Relaxed point defects in LaFeO3 (R-3c)

Each is one defect in a periodic cell, named by the atoms that it adds and removes. Nearby atoms may have rearranged, and its site needn't be the most stable one. Unless it was free, the lattice is the bulk crystal's, which may come from another functional.

One Fe vacancy (Fe15La16O48, net moment 2 μB), relaxed in r2SCAN+U:
79
Lattice="-5.596 3.2309 8.9696 -5.596 -3.2309 -8.9696 0 0 26.9089" pbc="T T T"
La -5.648 -3.101 -5.818
O -4.019 -2.224 -3.041
Fe -5.583 -3.206 -2.238
O -6.018 -1.555 -1.137
O -4.349 -1.195 1.128
O -7.138 -0.39 1.194
O -1.741 -0.565 1.262
Fe -8.365 -1.608 2.296
Fe -2.837 -1.594 2.278
La -5.639 0.175 3.256
O -6.849 -2.018 3.36
O -8.822 -0.068 3.452
O -3.258 -0.031 3.475
Fe -5.588 -3.217 4.507
O -6.84 0.654 5.315
O -1.203 0.669 5.261
La -8.41 -1.515 5.524
La -2.724 -1.471 5.521
O -5.147 -1.655 5.627
O -3.999 0.982 5.982
Fe -5.587 -0.019 6.737
O -7.13 -1.042 7.527
La -5.613 -3.117 7.767
O -6.003 1.492 7.872
La -8.34 1.555 8.009
La -2.851 1.593 8.04
O -9.907 -0.614 8.146
O -4.346 -0.668 8.18
Fe -8.377 -1.622 8.97
Fe -2.812 -1.597 8.98
O -7.96 0.024 10.054
O -2.375 0.104 10.081
La -5.574 0.031 10.161
O -4.171 2.094 10.22
O -4.021 -2.264 10.41
Fe -5.591 -3.217 11.234
O -6.009 -1.474 12.18
O -9.57 0.472 12.249
O -3.993 0.463 12.341
O -6.861 1.248 12.361
Fe -5.599 -0.007 13.464
O -7.211 -0.41 14.54
O -4.397 -1.171 14.568
O -1.576 -0.408 14.573
O -5.205 1.567 14.656
Fe -8.396 -1.586 15.66
O -7.13 2.302 16.556
La -5.631 0.045 16.726
O -6.888 -1.981 16.801
O -8.809 0.007 16.849
O -3.228 -0.03 16.875
O -1.257 0.611 18.754
O -6.815 0.709 18.771
La -2.863 -1.569 18.895
La -8.254 -1.532 18.855
La -5.56 3.156 19.122
O -5.3 -1.414 19.198
O -4.062 1.007 19.386
Fe -5.609 0.063 20.209
O -7.203 -0.923 20.975
O -6.025 1.637 21.194
La -8.49 1.497 21.442
La -2.766 1.531 21.393
O -4.399 -0.631 21.596
O -10.024 -0.598 21.726
Fe -8.422 -1.579 22.449
Fe -2.763 -1.589 22.44
O -7.926 0.071 23.476
O -2.356 0.065 23.457
O -4.389 2.06 23.467
La -5.541 -0.107 23.697
Fe -8.353 1.629 24.668
O -3.995 0.443 25.752
O -9.439 0.495 25.795
O -6.736 1.217 25.812
Fe -5.565 0.05 26.921
O -5.081 1.582 28.117
O -7.197 2.253 29.911
La -5.537 3.139 32.998

One interstitial O atom (Fe12La12O37), relaxed in r2SCAN+U with the lattice free:
61
Lattice="2.7787 1.5736 -9.0921 8.3849 -4.927 -0.0219 -27.8823 3.4414 9.115" pbc="T T T"
O 1.226 1.304 -7.881
Fe 0.003 0.179 -6.746
O 1.654 -0.591 -5.944
O 4.399 -1.202 -5.792
La -2.771 1.667 -5.625
O 8.169 -3.425 -5.395
Fe 2.761 -1.616 -4.656
La -5.64 0.061 -3.567
O -2.446 0.118 -3.592
O 3.945 -2.694 -3.417
O 1.212 -2.014 -3.43
La 0.046 0.083 -3.379
O -12.75 2.936 -3.448
O -9.991 2.345 -3.308
Fe 5.587 -3.273 -2.37
Fe -8.39 1.647 -2.342
O -6.749 0.911 -1.471
O -12.243 1.002 -1.46
La -2.786 -1.582 -1.422
O -9.569 0.362 -1.359
O 7.222 -3.891 -1.345
La 2.741 -1.692 -1.328
O -3.965 0.458 -1.205
La -16.643 3.322 -1.103
O -0.26 -1.778 -0.98
O -5.681 -1.774 -0.904
Fe -11.148 -0.097 -0.203
Fe -5.57 0.057 -0.062
O 2.894 -3.005 0.742
O -3.067 -2.551 0.775
O -16.341 1.857 0.93
O -7.215 -0.37 1.012
La -19.632 1.737 1.015
La 0.196 -3.137 1.127
O -9.978 -1.151 1.102
O -12.727 -0.294 1.075
O -10.56 1.284 1.082
La -13.918 1.809 1.166
O -23.937 4.132 1.306
O -4.439 -0.573 1.448
Fe -8.362 -1.563 2.174
Fe -22.282 3.45 2.179
O -20.681 2.67 3.1
O -6.699 -2.12 3.21
O -3.926 -2.762 3.307
La -11.151 0.033 3.259
La -16.673 0.119 3.339
O -8.697 0.01 3.419
O -17.845 2.202 3.429
O -14.151 0.011 3.514
Fe -5.514 -3.153 4.443
Fe -19.503 1.807 4.522
O -10.911 -1.325 5.317
O -24.841 3.585 5.436
La -13.929 -1.448 5.584
O -21.163 1.381 5.61
O -18.332 0.917 5.918
Fe -16.685 0.137 6.789
O -17.918 -1.084 7.824
O -22.705 1.603 8.021
Fe -19.503 -1.449 9.069
